Relaxed structures: P6/mmm ThIr5(10-10) on I4/mcm CuAl2(101)

5 cells of ThIr5(10-10) on 5 of CuAl2(101), with [1-21-6] along [1-3-1]; the film is strained by +4.3% and −3.7% in the plane and −0.3% along its normal. The learned potential PET-MAD placed the film on the substrate, for up to three pairs of terminations. DFT then relaxed up to 6 Å on each side of the interface, with the rest of the substrate held and the rest of the film rigid, and the same atoms of each slab alone.

The interface (70 Al, 35 Cu, 75 Ir and 15 Th atoms), relaxed in r2SCAN+rVV10:
195
Lattice="-8.5528 4.721 0 -7.2248 -9.442 0 0 0 38.4" pbc="T T F"
Al -9.953 -5.69 6.694
Al -5.087 -5.69 6.694
Al -8.774 -0.969 6.694
Al -3.908 -0.969 6.694
Al -7.594 3.752 6.694
Cu -14.004 -3.355 6.889
Cu -9.138 -3.355 6.889
Cu -4.272 -3.355 6.889
Cu -7.959 1.366 6.889
Cu -3.093 1.366 6.889
Al -7.863 -7.466 7.265
Al -11.549 -2.745 7.265
Al -6.683 -2.745 7.265
Al -10.37 1.976 7.265
Al -5.504 1.976 7.265
Al -12.805 -4.984 8.454
Al -7.939 -4.983 8.454
Al -11.625 -0.262 8.454
Al -6.759 -0.262 8.454
Al -1.893 -0.262 8.454
Cu -15.263 -4.357 8.81
Cu -10.397 -4.357 8.81
Cu -5.531 -4.357 8.81
Cu -9.217 0.364 8.81
Cu -4.351 0.364 8.81
Al -10.39 -6.88 9.168
Al -5.524 -6.88 9.168
Al -9.21 -2.159 9.168
Al -4.344 -2.159 9.168
Al -8.031 2.562 9.168
Al -8.013 -7.489 10.32
Al -11.7 -2.768 10.32
Al -6.834 -2.768 10.32
Al -10.521 1.953 10.32
Al -5.655 1.953 10.32
Cu -11.623 -5.285 10.684
Cu -6.757 -5.285 10.684
Cu -10.444 -0.564 10.684
Cu -5.578 -0.564 10.684
Cu -0.712 -0.564 10.684
Al -14.052 -4.609 11.008
Al -9.186 -4.609 11.008
Al -4.32 -4.609 11.008
Al -8.007 0.112 11.008
Al -3.141 0.112 11.008
Al -10.396 -6.909 12.193
Al -5.53 -6.909 12.193
Al -9.217 -2.188 12.193
Al -4.351 -2.188 12.193
Al -8.037 2.533 12.193
Cu -12.829 -6.218 12.533
Cu -7.963 -6.218 12.533
Cu -11.65 -1.497 12.533
Cu -6.784 -1.497 12.533
Cu -1.918 -1.498 12.533
Al -7.883 -8.746 12.873
Al -11.569 -4.025 12.873
Al -6.703 -4.025 12.873
Al -10.39 0.696 12.873
Al -5.524 0.696 12.873
Al -9.222 -4.608 13.97
Al -4.324 -4.664 14.109
Al -14.101 -4.59 14.126
Al -8.055 0.119 14.088
Al -3.144 0.071 14.112
Cu -9.153 -7.219 14.39
Cu -7.959 -2.447 14.367
Cu -12.82 -2.452 14.459
Cu -3.079 -2.414 14.473
Cu -6.791 2.319 14.511
Al -11.549 -6.392 14.648
Al -5.531 -2.014 14.656
Al -10.375 -1.761 14.703
Al -9.258 3.055 14.746
Al -6.716 -6.445 14.765
Al -5.566 0.369 15.622
Al -10.385 0.644 15.835
Al -6.71 -4.111 16.123
Al -11.472 -4.024 16.15
Al -8.02 -8.521 16.221
Cu -9.082 -3.35 16.17
Al -9.324 -5.851 16.341
Cu -4.349 -3.439 16.273
Cu -3.295 1.38 16.325
Cu -13.937 -3.212 16.412
Cu -8.058 1.33 16.383
Cu -7.689 3.918 16.365
Al -7.634 -1.263 16.555
Al -12.335 -1.188 16.655
Al -3.361 -1.097 16.759
Al -5.833 2.539 16.943
Cu -12.872 -4.788 18.011
Cu -4.787 0.557 18.042
Al -9.731 -2.087 18.087
Al -7.468 -6.144 18.242
Cu -9.463 0.385 18.201
Ir -9.824 -4.56 18.326
Cu -5.416 -4.498 18.263
Al -3.055 -3.286 18.311
Ir -6.82 -8.613 18.453
Al -5.732 -1.984 18.549
Al -8.578 2.894 18.452
Al -10.974 -6.593 18.571
Al -7.189 0.406 18.623
Al -2.002 0.711 18.693
Al -13.475 -2.413 18.986
Ir -11.571 -0.885 18.96
Ir -3.455 -1.171 19.337
Ir -6.047 2.452 19.438
Al -7.907 -3.705 19.507
Ir -8.369 -1.249 20.197
Ir -10.411 -2.943 20.43
Ir -10.081 2.082 20.356
Ir -8.4 -7.01 20.468
Ir -6.369 -5.47 20.463
Ir -12.93 -4.368 20.48
Ir -5.747 -0.267 20.486
Ir -3.745 1.349 20.481
Ir -7.909 3.808 20.645
Ir -3.883 -3.782 20.674
Ir -10.508 -5.482 20.884
Ir -6.245 -2.784 20.968
Ir -7.755 1.222 21.14
Ir -12.556 -1.701 21.245
Ir -1.746 -0.109 21.192
Th -6.371 -7.934 22.644
Ir -11.638 -3.774 22.642
Ir -7.119 -0.902 22.614
Th -10.27 -0.299 22.62
Ir -9.777 -7.405 22.656
Ir -5.279 -4.635 22.711
Th -8.407 -4.131 22.721
Th -3.818 -1.415 22.735
Th -5.639 2.547 22.72
Ir -9.129 2.826 22.71
Ir -12.63 -1.786 24.016
Ir -1.455 0.134 24.039
Ir -8.023 1.028 24.137
Ir -10.616 -5.523 24.21
Ir -6.07 -2.702 24.19
Ir -8.415 -6.671 24.777
Ir -3.815 -3.839 24.777
Ir -10.392 -2.894 24.777
Ir -5.791 -0.062 24.777
Ir -7.767 3.715 24.777
Ir -6.113 -5.251 25.127
Ir -12.69 -4.307 25.127
Ir -8.089 -1.474 25.127
Ir -3.489 1.358 25.127
Ir -10.065 2.302 25.127
Ir -6.372 -7.906 25.733
Ir -8.348 -4.129 25.733
Ir -3.748 -1.296 25.733
Ir -10.324 -0.352 25.733
Ir -5.724 2.48 25.733
Ir -7.545 -6.119 27.221
Th -10.67 -5.553 27.177
Ir -14.122 -5.175 27.221
Ir -2.945 -3.287 27.221
Th -6.069 -2.72 27.177
Ir -9.521 -2.342 27.221
Th -12.646 -1.776 27.177
Th -1.469 0.112 27.177
Ir -4.921 0.49 27.221
Th -8.045 1.056 27.177
Ir -6.401 -7.923 28.622
Ir -8.377 -4.146 28.622
Ir -3.776 -1.314 28.622
Ir -10.353 -0.37 28.622
Ir -5.753 2.463 28.622
Ir -6.11 -5.248 29.324
Ir -12.686 -4.304 29.324
Ir -8.086 -1.472 29.324
Ir -3.485 1.361 29.324
Ir -10.062 2.305 29.324
Ir -8.426 -6.679 29.677
Ir -3.826 -3.846 29.677
Ir -10.402 -2.902 29.677
Ir -5.802 -0.07 29.677
Ir -7.778 3.707 29.677
Ir -10.621 -5.524 30.357
Ir -6.021 -2.691 30.357
Ir -12.598 -1.747 30.357
Ir -1.42 0.141 30.357
Ir -7.997 1.086 30.357
Th -6.287 -7.88 31.451
Th -8.263 -4.103 31.451
Th -3.663 -1.27 31.451
Th -10.239 -0.326 31.451
Th -5.639 2.506 31.451
Ir -9.915 -7.568 31.771
Ir -5.314 -4.735 31.771
Ir -11.891 -3.791 31.771
Ir -7.291 -0.958 31.771
Ir -9.267 2.819 31.771

The strained slab of P6/mmm ThIr5(10-10) alone (75 Ir and 15 Th atoms), relaxed in r2SCAN+rVV10:
90
Lattice="-8.5528 4.721 0 -7.2248 -9.442 0 0 0 25.6" pbc="T T F"
Ir -8.177 -4.897 6.86
Ir -14.754 -3.953 6.86
Ir -3.577 -2.065 6.86
Ir -10.153 -1.121 6.86
Ir -5.553 1.712 6.86
Ir -10.481 -6.251 7.178
Ir -5.88 -3.418 7.178
Ir -12.457 -2.474 7.178
Ir -1.28 -0.586 7.178
Ir -7.856 0.359 7.178
Ir -8.267 -7.417 7.511
Ir -3.666 -4.584 7.511
Ir -10.243 -3.64 7.511
Ir -5.643 -0.807 7.511
Ir -7.619 2.97 7.511
Ir -6.042 -5.997 7.557
Ir -12.619 -5.053 7.557
Ir -8.018 -2.22 7.557
Ir -3.418 0.613 7.557
Ir -9.994 1.557 7.557
Ir -9.756 -7.473 9.591
Ir -5.155 -4.64 9.591
Ir -11.732 -3.696 9.591
Ir -7.131 -0.864 9.591
Ir -9.107 2.913 9.591
Th -6.309 -8.164 9.687
Th -8.285 -4.387 9.687
Th -3.685 -1.554 9.687
Th -10.261 -0.61 9.687
Th -5.661 2.223 9.687
Ir -10.687 -5.573 11.025
Ir -6.086 -2.74 11.025
Ir -12.663 -1.796 11.025
Ir -1.486 0.092 11.025
Ir -8.062 1.036 11.025
Ir -8.44 -6.725 11.724
Ir -3.839 -3.892 11.724
Ir -10.416 -2.948 11.724
Ir -5.815 -0.115 11.724
Ir -7.791 3.661 11.724
Ir -6.137 -5.305 12.074
Ir -12.714 -4.36 12.074
Ir -8.114 -1.528 12.074
Ir -3.513 1.305 12.074
Ir -10.09 2.249 12.074
Ir -6.396 -7.959 12.68
Ir -8.372 -4.183 12.68
Ir -3.772 -1.35 12.68
Ir -10.348 -0.406 12.68
Ir -5.748 2.427 12.68
Th -10.694 -5.607 14.124
Th -6.093 -2.774 14.124
Th -12.67 -1.83 14.124
Th -1.493 0.059 14.124
Th -8.069 1.003 14.124
Ir -7.569 -6.173 14.168
Ir -14.146 -5.229 14.168
Ir -2.969 -3.34 14.168
Ir -9.545 -2.396 14.168
Ir -4.945 0.437 14.168
Ir -6.425 -7.977 15.569
Ir -8.401 -4.2 15.569
Ir -3.801 -1.367 15.569
Ir -10.377 -0.423 15.569
Ir -5.777 2.409 15.569
Ir -6.134 -5.302 16.271
Ir -12.71 -4.358 16.271
Ir -8.11 -1.525 16.271
Ir -3.51 1.307 16.271
Ir -10.086 2.252 16.271
Ir -8.451 -6.733 16.625
Ir -3.85 -3.9 16.625
Ir -10.427 -2.956 16.625
Ir -5.826 -0.123 16.625
Ir -7.802 3.654 16.625
Ir -10.646 -5.577 17.304
Ir -6.045 -2.744 17.304
Ir -12.622 -1.8 17.304
Ir -1.445 0.088 17.304
Ir -8.021 1.032 17.304
Th -6.311 -7.933 18.399
Th -8.287 -4.156 18.399
Th -3.687 -1.324 18.399
Th -10.263 -0.38 18.399
Th -5.663 2.453 18.399
Ir -9.939 -7.621 18.718
Ir -5.339 -4.789 18.718
Ir -11.915 -3.844 18.718
Ir -7.315 -1.012 18.718
Ir -9.291 2.765 18.718

The interface (70 Al, 35 Cu, 75 Ir and 15 Th atoms), relaxed in r2SCAN+rVV10:
195
Lattice="-8.5528 4.721 0 -7.2248 -9.442 0 0 0 40.32" pbc="T T F"
Al -9.953 -5.69 7.429
Al -5.087 -5.69 7.429
Al -8.774 -0.969 7.429
Al -3.908 -0.969 7.429
Al -7.594 3.752 7.429
Cu -14.004 -3.355 7.624
Cu -9.138 -3.355 7.624
Cu -4.272 -3.355 7.624
Cu -7.959 1.366 7.624
Cu -3.093 1.366 7.624
Al -7.863 -7.466 8.001
Al -11.549 -2.745 8.001
Al -6.683 -2.745 8.001
Al -10.37 1.976 8.001
Al -5.504 1.976 8.001
Al -12.805 -4.984 9.19
Al -7.939 -4.983 9.19
Al -11.625 -0.262 9.19
Al -6.759 -0.262 9.19
Al -1.893 -0.262 9.19
Cu -15.263 -4.357 9.546
Cu -10.397 -4.357 9.546
Cu -5.531 -4.357 9.546
Cu -9.217 0.364 9.546
Cu -4.351 0.364 9.546
Al -10.39 -6.88 9.904
Al -5.524 -6.88 9.904
Al -9.21 -2.159 9.904
Al -4.344 -2.159 9.904
Al -8.031 2.562 9.904
Al -8.013 -7.489 11.056
Al -11.7 -2.768 11.056
Al -6.834 -2.768 11.056
Al -10.521 1.953 11.056
Al -5.655 1.953 11.056
Cu -11.623 -5.285 11.419
Cu -6.757 -5.285 11.419
Cu -10.444 -0.564 11.419
Cu -5.578 -0.564 11.419
Cu -0.712 -0.564 11.419
Al -14.052 -4.609 11.744
Al -9.186 -4.609 11.744
Al -4.32 -4.609 11.744
Al -8.007 0.112 11.744
Al -3.141 0.112 11.744
Al -10.396 -6.909 12.929
Al -5.53 -6.909 12.929
Al -9.217 -2.188 12.929
Al -4.351 -2.188 12.929
Al -8.037 2.533 12.929
Cu -12.829 -6.218 13.269
Cu -7.963 -6.218 13.269
Cu -11.65 -1.497 13.269
Cu -6.784 -1.497 13.269
Cu -1.918 -1.498 13.269
Al -7.883 -8.746 13.609
Al -11.569 -4.025 13.609
Al -6.703 -4.025 13.609
Al -10.39 0.696 13.609
Al -5.524 0.696 13.609
Al -14.092 -4.591 14.747
Al -3.174 0.182 14.723
Al -4.375 -4.689 14.824
Al -8.037 0.084 14.816
Al -9.238 -4.626 14.909
Cu -3.128 -2.49 15.026
Cu -6.754 2.238 15.093
Cu -9.192 -7.125 15.231
Cu -12.802 -2.492 15.201
Cu -7.956 -2.396 15.19
Al -9.215 2.958 15.403
Al -6.683 -6.507 15.498
Al -10.39 -1.775 15.53
Al -5.536 -1.618 15.521
Al -11.554 -6.42 15.607
Al -7.893 -8.763 16.549
Al -6.681 -4.057 16.538
Al -10.425 0.689 16.685
Cu -4.243 -3.329 16.945
Cu -8.03 1.343 16.948
Al -11.547 -3.974 17.049
Al -3.186 -1.149 16.982
Al -5.529 0.786 16.99
Cu -14.05 -3.399 17.144
Cu -9.111 -3.308 17.097
Al -6.68 3.601 17.07
Al -12.531 -1.242 17.397
Cu -3.101 1.392 17.408
Al -8.809 -5.994 17.514
Al -7.789 -1.102 17.529
Al -9.301 3.134 18.176
Cu -5.353 -4.375 18.639
Al -11.831 -6.181 18.791
Al -5.324 -1.783 18.796
Al -6.313 -6.557 18.945
Cu -8.007 -8.367 18.981
Cu -9.257 0.623 18.973
Cu -10.051 -4.476 19.052
Al -7.603 -3.584 19.069
Al -7.115 1.915 19.129
Al -2.755 -0.259 19.307
Al -9.76 -1.926 19.407
Al -3.049 -3.179 19.474
Al -14.311 -4.718 19.55
Cu -4.941 0.821 19.598
Ir -4.118 -1.318 20.979
Ir -10.588 -0.17 21.009
Ir -5.929 2.926 20.979
Ir -6.635 -7.69 21.087
Th -9.858 -7.036 21.222
Ir -8.754 -3.782 21.165
Th -11.9 -3.326 21.349
Th -7.271 -0.586 21.275
Th -5.501 -4.5 21.461
Th -9.29 3.145 21.499
Ir -4.94 0.85 22.368
Ir -7.828 -5.846 22.68
Ir -14.002 -4.699 22.714
Ir -3.262 -3.115 22.667
Ir -9.407 -1.847 22.762
Ir -11.728 -0.991 23.345
Ir -9.514 0.737 23.347
Ir -7.097 1.95 23.341
Ir -7.764 -8.484 23.391
Ir -5.566 -6.823 23.399
Ir -12.011 -6.182 23.412
Ir -5.227 -1.591 23.428
Ir -2.89 -0.386 23.357
Ir -9.83 -4.421 23.528
Ir -7.435 -3.346 23.503
Ir -9.743 -7.08 24.185
Ir -12.129 -3.546 24.229
Ir -7.507 -0.688 24.154
Ir -5.096 -4.215 24.304
Ir -9.223 3.219 24.303
Ir -11.012 -5.376 25.732
Ir -6.328 -2.423 25.722
Ir -12.894 -1.548 25.707
Ir -1.828 0.349 25.685
Th -4.945 0.866 25.699
Ir -8.248 1.269 25.67
Th -7.537 -5.728 25.809
Th -14.19 -4.877 25.831
Th -2.921 -2.817 25.803
Th -9.587 -2.015 25.834
Ir -9.862 -7.142 27.229
Ir -5.262 -4.31 27.229
Ir -11.838 -3.365 27.229
Ir -7.238 -0.533 27.229
Ir -9.214 3.244 27.229
Ir -7.632 -8.27 27.838
Ir -9.608 -4.493 27.838
Ir -5.007 -1.661 27.838
Ir -11.584 -0.717 27.838
Ir -6.983 2.116 27.838
Ir -5.329 -6.85 28.188
Ir -11.906 -5.906 28.188
Ir -7.305 -3.073 28.188
Ir -2.705 -0.241 28.188
Ir -9.282 0.703 28.188
Ir -7.594 -5.712 28.828
Ir -14.17 -4.768 28.828
Ir -2.993 -2.879 28.828
Ir -9.57 -1.935 28.828
Ir -4.969 0.897 28.828
Th -9.748 -7.442 30.188
Th -5.148 -4.61 30.188
Th -11.725 -3.665 30.188
Th -7.124 -0.833 30.188
Th -9.1 2.944 30.188
Ir -6.705 -7.619 30.299
Ir -8.681 -3.842 30.299
Ir -4.081 -1.009 30.299
Ir -10.657 -0.065 30.299
Ir -6.057 2.768 30.299
Ir -7.51 -9.043 32.322
Ir -11.7 -6.662 32.337
Ir -9.487 -5.266 32.322
Ir -7.099 -3.829 32.337
Ir -13.676 -2.885 32.337
Ir -4.886 -2.434 32.322
Ir -11.463 -1.489 32.322
Ir -2.499 -0.996 32.337
Ir -9.075 -0.052 32.337
Ir -6.862 1.343 32.322
Ir -7.313 -6.421 32.641
Ir -13.89 -5.477 32.641
Ir -9.289 -2.644 32.641
Ir -4.689 0.188 32.641
Ir -11.266 1.132 32.641
Ir -9.613 -7.866 33.018
Ir -5.012 -5.033 33.018
Ir -11.589 -4.089 33.018
Ir -6.989 -1.256 33.018
Ir -8.965 2.52 33.018

The strained slab of P6/mmm ThIr5(10-10) alone (75 Ir and 15 Th atoms), relaxed in r2SCAN+rVV10:
90
Lattice="-8.5528 4.721 0 -7.2248 -9.442 0 0 0 25.6" pbc="T T F"
Ir -6.935 -7.889 6.764
Ir -8.706 -3.743 6.821
Ir -4.174 -1.123 6.782
Ir -10.753 -0.273 6.81
Ir -6.285 2.761 6.875
Th -9.833 -7.253 7.122
Th -11.668 -3.096 7.08
Th -7.164 -0.421 7.061
Th -5.302 -4.264 7.174
Th -9.148 3.32 7.169
Ir -7.671 -5.738 8.08
Ir -13.874 -4.515 8.226
Ir -3.016 -2.894 8.174
Ir -4.918 0.887 8.169
Ir -9.326 -1.791 8.351
Ir -5.475 -6.736 8.991
Ir -9.436 0.747 9.025
Ir -12.05 -6.083 9.061
Ir -9.737 -4.516 9.149
Ir -7.415 -3.289 9.142
Ir -2.81 -0.333 9.061
Ir -7.639 -8.346 9.207
Ir -5.117 -1.669 9.179
Ir -11.608 -0.838 9.212
Ir -7.032 1.889 9.235
Ir -9.801 -7.116 9.926
Ir -12.017 -3.468 9.86
Ir -7.403 -0.658 9.891
Ir -9.127 3.272 9.948
Ir -5.151 -4.248 10.001
Th -7.486 -5.746 11.441
Ir -10.888 -5.276 11.38
Ir -6.308 -2.453 11.411
Ir -12.885 -1.551 11.386
Ir -1.712 0.373 11.389
Ir -8.289 1.281 11.404
Th -14.109 -4.862 11.518
Th -2.881 -2.878 11.495
Th -9.544 -2.03 11.538
Th -4.883 0.836 11.472
Ir -9.862 -7.148 12.929
Ir -5.262 -4.315 12.929
Ir -11.838 -3.371 12.929
Ir -7.238 -0.538 12.929
Ir -9.214 3.238 12.929
Ir -7.631 -8.276 13.539
Ir -9.608 -4.499 13.539
Ir -5.007 -1.666 13.539
Ir -11.584 -0.722 13.539
Ir -6.983 2.111 13.539
Ir -5.329 -6.856 13.889
Ir -11.906 -5.911 13.889
Ir -7.305 -3.079 13.889
Ir -2.705 -0.246 13.889
Ir -9.281 0.698 13.889
Ir -7.594 -5.717 14.529
Ir -14.17 -4.773 14.529
Ir -2.993 -2.885 14.529
Ir -9.57 -1.941 14.529
Ir -4.969 0.892 14.529
Th -9.748 -7.448 15.888
Th -5.148 -4.615 15.888
Th -11.724 -3.671 15.888
Th -7.124 -0.838 15.888
Th -9.1 2.939 15.888
Ir -6.705 -7.624 16
Ir -8.681 -3.847 16
Ir -4.081 -1.015 16
Ir -10.657 -0.07 16
Ir -6.057 2.762 16
Ir -7.51 -9.049 18.023
Ir -11.7 -6.667 18.038
Ir -9.486 -5.272 18.023
Ir -7.099 -3.834 18.038
Ir -13.676 -2.89 18.038
Ir -4.886 -2.439 18.023
Ir -11.463 -1.495 18.023
Ir -2.499 -1.002 18.038
Ir -9.075 -0.058 18.038
Ir -6.862 1.338 18.023
Ir -7.313 -6.427 18.341
Ir -13.89 -5.483 18.341
Ir -9.289 -2.65 18.341
Ir -4.689 0.183 18.341
Ir -11.265 1.127 18.341
Ir -9.613 -7.871 18.719
Ir -5.012 -5.039 18.719
Ir -11.589 -4.094 18.719
Ir -6.989 -1.262 18.719
Ir -8.965 2.515 18.719
